Relaxed structures: Pmmn RuB2(001) on I41md NbAs(001)

6 cells of RuB2(001) on 7 of NbAs(001), with [210] along [2-10]; the film is strained by +4.8% and −0.1% in the plane and −0.7% along its normal. The learned potential PET-MAD placed the film on the substrate, for up to three pairs of terminations. DFT then relaxed up to 6 Å on each side of the interface, with the rest of the substrate held and the rest of the film rigid, and the same atoms of each slab alone.

The strained slab of Pmmn RuB2(001) alone (72 B and 36 Ru atoms), relaxed in r2SCAN+rVV10:
108
Lattice="3.4535 6.9071 0 -10.3606 3.4535 0 0 0 24" pbc="T T F"
Ru -3.245 2.184 6.74
Ru 1.359 3.335 6.74
Ru -8.425 3.911 6.74
Ru -3.821 5.062 6.74
Ru 0.784 6.213 6.74
Ru -4.396 7.94 6.74
B -1.51 1.093 7.4
B 0.2 1.548 7.4
B -6.69 2.82 7.4
B -4.981 3.275 7.4
B -2.086 3.971 7.4
B -0.376 4.426 7.4
B 2.519 5.123 7.4
B -7.266 5.698 7.4
B -5.556 6.152 7.4
B -2.661 6.85 7.4
B -0.951 7.304 7.4
B -6.132 9.03 7.4
B -4.178 1.937 8.551
B -2.312 2.432 8.55
B 0.427 3.088 8.551
B -9.358 3.663 8.551
B -7.493 4.159 8.55
B -4.754 4.815 8.551
B -2.888 5.31 8.55
B -0.149 5.966 8.551
B 1.717 6.462 8.55
B -8.068 7.037 8.55
B -5.329 7.692 8.551
B -3.464 8.188 8.55
Ru -0.655 1.32 9.415
Ru -5.836 3.047 9.415
Ru -1.231 4.198 9.415
Ru -6.411 5.925 9.415
Ru -1.806 7.076 9.415
Ru -6.987 8.803 9.415
Ru -3.246 2.186 10.598
Ru 1.359 3.337 10.598
Ru -8.426 3.913 10.598
Ru -3.821 5.064 10.598
Ru 0.783 6.215 10.598
Ru -4.397 7.942 10.598
B -1.563 1.091 11.45
B -6.744 2.817 11.45
B -2.139 3.969 11.45
B 2.466 5.12 11.45
B -7.319 5.695 11.45
B -2.715 6.846 11.45
B 0.252 1.555 11.451
B -4.929 3.282 11.451
B -0.324 4.433 11.451
B -5.504 6.16 11.451
B -0.9 7.311 11.451
B -6.08 9.038 11.451
B -4.153 1.955 12.551
B -2.337 2.417 12.551
B 0.451 3.106 12.551
B -9.334 3.681 12.551
B -7.518 4.144 12.551
B -4.729 4.832 12.551
B -2.913 5.295 12.551
B -0.124 5.984 12.551
B 1.692 6.446 12.551
B -8.093 7.022 12.551
B -5.304 7.71 12.551
B -3.488 8.173 12.551
Ru -0.655 1.324 13.402
Ru -5.836 3.051 13.402
Ru -1.231 4.202 13.402
Ru -6.411 5.929 13.402
Ru -1.806 7.08 13.402
Ru -6.987 8.806 13.402
Ru -3.244 2.178 14.572
Ru 1.36 3.329 14.572
Ru -8.425 3.905 14.572
Ru -3.82 5.056 14.572
Ru 0.785 6.207 14.572
Ru -4.396 7.934 14.572
B -1.59 1.066 15.452
B 0.281 1.568 15.454
B -6.77 2.793 15.452
B -4.9 3.295 15.454
B -2.166 3.944 15.452
B -0.295 4.446 15.454
B 2.439 5.096 15.452
B -7.346 5.671 15.452
B -5.475 6.173 15.454
B -2.741 6.822 15.452
B -0.87 7.324 15.454
B -6.051 9.051 15.454
B -4.083 1.952 16.596
B -2.405 2.406 16.596
B 0.522 3.103 16.596
B -9.263 3.679 16.596
B -7.585 4.132 16.596
B -4.658 4.83 16.596
B -2.98 5.284 16.596
B -0.054 5.981 16.596
B 1.624 6.435 16.596
B -8.161 7.01 16.596
B -5.234 7.708 16.596
B -3.556 8.162 16.596
Ru -0.655 1.318 17.249
Ru -5.835 3.045 17.249
Ru -1.23 4.196 17.249
Ru -6.41 5.923 17.249
Ru -1.806 7.074 17.249
Ru -6.986 8.801 17.249
